Relaxed structures from a DFT study of PF3 adsorbed on Ni/Si-terminated NiSi(111) precovered with 13.0 Si per nm²

They can include metastable forms and reference structures, such as a clean host or a free molecule. Learned potentials proposed many of the starting structures, and made any amorphous part.

A slab (F3Ni56PSi84), relaxed in rev-vdW-DF2 with the first 68 atoms held:
144
Lattice="12.7812 0 0 -2.3901 12.0786 0 0 0 27.5" pbc="T T F"
Si 12.391 1.375 6
Si 5.402 4.395 6
Si 11.195 7.415 6
Si 4.207 10.434 6
Ni 7.761 0.351 6.214
Ni 0.773 3.371 6.214
Ni 6.566 6.391 6.214
Ni -0.422 9.41 6.214
Si 2.795 2.331 6.349
Si 8.588 5.351 6.349
Si 1.6 8.37 6.349
Si 7.393 11.39 6.349
Si 8.068 2.721 6.425
Si 1.08 5.741 6.425
Si 6.873 8.76 6.425
Si -0.115 11.78 6.425
Ni 10.09 1.681 6.56
Ni 3.102 4.701 6.56
Ni 8.895 7.721 6.56
Ni 1.907 10.74 6.56
Si 5.46 0.657 6.774
Si 11.253 3.677 6.774
Si 4.265 6.697 6.774
Si 10.058 9.716 6.774
Ni 4.741 2.824 7.511
Ni 10.534 5.844 7.511
Ni 3.546 8.863 7.511
Ni 9.339 11.883 7.511
Ni 1.213 1.257 7.78
Ni 7.007 4.277 7.78
Ni 0.018 7.296 7.78
Ni 5.811 10.316 7.78
Si 7.483 0.404 8.517
Si 0.494 3.424 8.517
Si 6.288 6.443 8.517
Si -0.701 9.463 8.517
Ni 8.646 2.4 8.731
Ni 1.658 5.42 8.731
Ni 7.451 8.439 8.731
Ni 0.463 11.459 8.731
Si 10.668 1.36 8.866
Si 3.16 1.75 8.942
Si 3.68 4.379 8.866
Si 8.953 4.77 8.942
Si 9.473 7.399 8.866
Si 1.965 7.789 8.942
Si 2.485 10.419 8.866
Si 7.758 10.809 8.942
Ni 5.182 0.71 9.077
Ni 10.975 3.73 9.077
Ni 3.987 6.749 9.077
Ni 9.78 9.769 9.077
Si 6.345 2.706 9.291
Si -0.643 5.725 9.291
Si 5.15 8.745 9.291
Si -1.838 11.765 9.291
Ni -0.167 1.853 10.028
Ni 5.627 4.873 10.028
Ni -1.362 7.892 10.028
Ni 4.432 10.912 10.028
Ni 9.087 0.286 10.296
Ni 2.099 3.305 10.296
Ni 7.892 6.325 10.296
Ni 0.903 9.345 10.296
Si 8.368 2.453 11.033
Si 1.38 5.472 11.033
Si 7.173 8.492 11.033
Si 0.185 11.512 11.033
Ni 3.726 1.47 11.29
Ni 9.525 4.467 11.252
Ni 2.504 7.505 11.281
Ni 8.328 10.511 11.251
Si 5.751 0.407 11.355
Si 11.543 3.399 11.363
Si 4.505 6.419 11.355
Si 10.327 9.429 11.377
Si 11.044 0.771 11.486
Si 4.048 3.795 11.502
Si 9.854 6.798 11.474
Si 2.852 9.841 11.469
Ni -0.946 5.747 11.617
Ni 4.855 8.786 11.641
Ni -2.12 11.808 11.629
Ni 6.064 2.753 11.664
Si 7.25 4.728 11.745
Si 1.448 1.74 11.8
Si 0.227 7.765 11.833
Si 6.039 10.775 11.754
Ni 7.715 0.859 12.535
Ni 6.459 6.887 12.482
Ni -0.529 9.918 12.518
Ni 0.692 3.935 12.562
Ni 8.74 8.328 12.706
Ni 9.967 2.316 12.79
Ni 2.943 5.344 12.802
Ni 1.773 11.405 12.753
Si 9.173 4.346 13.627
Si 7.976 10.435 13.572
Si 3.372 1.306 13.702
Si 2.184 7.381 13.672
Ni 11.542 0.436 13.945
Si 11.872 2.831 13.888
Si 4.87 5.77 13.874
Ni 3.381 9.435 13.885
Si 3.689 11.825 13.861
Ni 4.534 3.378 13.966
Ni 6.844 4.613 13.974
Si -0.337 5.462 14.033
Ni 10.244 6.481 13.967
Si 5.563 8.384 13.987
Ni 5.692 10.703 14.014
Si -1.483 11.44 13.954
Ni 1.088 1.714 14.05
Si 6.789 2.281 14.081
Ni -0.143 7.816 14.136
Si 10.54 8.864 14.083
Si 7.921 6.768 14.212
Si 9.216 0.783 14.343
Si 1.068 9.888 14.273
Si 2.157 3.881 14.389
Si 9.432 10.71 15.554
Si 7.886 3.967 15.939
Si 9.974 5.158 15.923
Si 3.157 8.288 15.906
Si 6.922 10.027 15.88
Si 12.365 1.425 16.021
Si 4.232 2.233 15.965
Si 11.967 3.904 16.045
Si 1.076 7.084 16.022
Si 4.371 10.438 16.046
Si -0.24 10.821 16.009
Si 6.069 0.706 16.073
Si 2.075 1.145 16.067
Si 5.465 4.418 16.058
Si 5.026 6.816 16.052
Si 8.226 1.657 16.349
Si 9.779 7.515 16.282
Si 7.276 7.724 16.296
Si -0.786 8.514 16.411
Si 1.364 4.752 16.534
F 11.365 5.52 19.305
F 8.988 5.194 19.376
P 10.047 6.363 19.618
F 10.108 6.253 21.207

A slab (F3Ni56PSi84), relaxed in rev-vdW-DF2 with the first 68 atoms held:
144
Lattice="12.7812 0 0 -2.3901 12.0786 0 0 0 27.5" pbc="T T F"
Si 12.391 1.375 6
Si 5.402 4.395 6
Si 11.195 7.415 6
Si 4.207 10.434 6
Ni 7.761 0.351 6.214
Ni 0.773 3.371 6.214
Ni 6.566 6.391 6.214
Ni -0.422 9.41 6.214
Si 2.795 2.331 6.349
Si 8.588 5.351 6.349
Si 1.6 8.37 6.349
Si 7.393 11.39 6.349
Si 8.068 2.721 6.425
Si 1.08 5.741 6.425
Si 6.873 8.76 6.425
Si -0.115 11.78 6.425
Ni 10.09 1.681 6.56
Ni 3.102 4.701 6.56
Ni 8.895 7.721 6.56
Ni 1.907 10.74 6.56
Si 5.46 0.657 6.774
Si 11.253 3.677 6.774
Si 4.265 6.697 6.774
Si 10.058 9.716 6.774
Ni 4.741 2.824 7.511
Ni 10.534 5.844 7.511
Ni 3.546 8.863 7.511
Ni 9.339 11.883 7.511
Ni 1.213 1.257 7.78
Ni 7.007 4.277 7.78
Ni 0.018 7.296 7.78
Ni 5.811 10.316 7.78
Si 7.483 0.404 8.517
Si 0.494 3.424 8.517
Si 6.288 6.443 8.517
Si -0.701 9.463 8.517
Ni 8.646 2.4 8.731
Ni 1.658 5.42 8.731
Ni 7.451 8.439 8.731
Ni 0.463 11.459 8.731
Si 10.668 1.36 8.866
Si 3.16 1.75 8.942
Si 3.68 4.379 8.866
Si 8.953 4.77 8.942
Si 9.473 7.399 8.866
Si 1.965 7.789 8.942
Si 2.485 10.419 8.866
Si 7.758 10.809 8.942
Ni 5.182 0.71 9.077
Ni 10.975 3.73 9.077
Ni 3.987 6.749 9.077
Ni 9.78 9.769 9.077
Si 6.345 2.706 9.291
Si -0.643 5.725 9.291
Si 5.15 8.745 9.291
Si -1.838 11.765 9.291
Ni -0.167 1.853 10.028
Ni 5.627 4.873 10.028
Ni -1.362 7.892 10.028
Ni 4.432 10.912 10.028
Ni 9.087 0.286 10.296
Ni 2.099 3.305 10.296
Ni 7.892 6.325 10.296
Ni 0.903 9.345 10.296
Si 8.368 2.453 11.033
Si 1.38 5.472 11.033
Si 7.173 8.492 11.033
Si 0.185 11.512 11.033
Ni 3.725 1.47 11.289
Ni 9.524 4.467 11.252
Ni 2.505 7.505 11.282
Ni 8.328 10.511 11.25
Si 5.751 0.407 11.354
Si 11.542 3.399 11.362
Si 4.505 6.419 11.355
Si 10.325 9.428 11.378
Si 11.044 0.771 11.489
Si 4.047 3.795 11.502
Si 9.853 6.797 11.475
Si 2.852 9.841 11.469
Ni -0.946 5.746 11.618
Ni 4.856 8.787 11.642
Ni -2.121 11.806 11.626
Ni 6.063 2.753 11.664
Si 7.251 4.727 11.746
Si 1.447 1.739 11.799
Si 0.227 7.764 11.832
Si 6.039 10.775 11.752
Ni 7.716 0.86 12.535
Ni 6.458 6.886 12.481
Ni -0.528 9.917 12.515
Ni 0.691 3.935 12.562
Ni 8.738 8.325 12.707
Ni 9.967 2.316 12.793
Ni 2.943 5.345 12.802
Ni 1.772 11.405 12.752
Si 9.177 4.348 13.633
Si 7.971 10.436 13.571
Si 3.373 1.306 13.702
Si 2.181 7.381 13.671
Ni 11.543 0.436 13.949
Si 11.872 2.833 13.887
Si 4.871 5.769 13.876
Ni 3.38 9.432 13.883
Si -1.478 11.445 13.949
Si 3.689 11.823 13.859
Ni 1.09 1.719 14.05
Ni 4.534 3.377 13.966
Ni 6.844 4.61 13.975
Si -0.34 5.462 14.034
Ni 10.242 6.481 13.979
Si 5.57 8.384 13.992
Ni 5.688 10.7 14.008
Si 6.784 2.278 14.076
Ni -0.143 7.815 14.136
Si 10.542 8.862 14.079
Si 7.918 6.764 14.211
Si 9.215 0.78 14.346
Si 1.066 9.888 14.272
Si 2.158 3.883 14.389
Si 9.443 10.692 15.535
Si 7.888 3.948 15.933
Si 9.963 5.158 15.946
Si 3.158 8.284 15.903
Si 6.909 10.04 15.886
Si 12.368 1.437 16.013
Si 4.232 2.228 15.964
Si 11.965 3.912 16.042
Si 1.073 7.09 16.025
Si 4.366 10.437 16.042
Si -0.242 10.819 16.01
Si 6.073 0.706 16.071
Si 2.074 1.142 16.068
Si 5.467 4.411 16.058
Si 5.025 6.809 16.058
Si 9.766 7.513 16.293
Si 7.266 7.733 16.286
Si 8.237 1.641 16.365
Si -0.798 8.514 16.41
Si 1.363 4.758 16.53
P 9.09 11.279 19.004
F 8.89 9.693 19.076
F -2.096 11.281 19.114
F 8.79 11.581 20.543
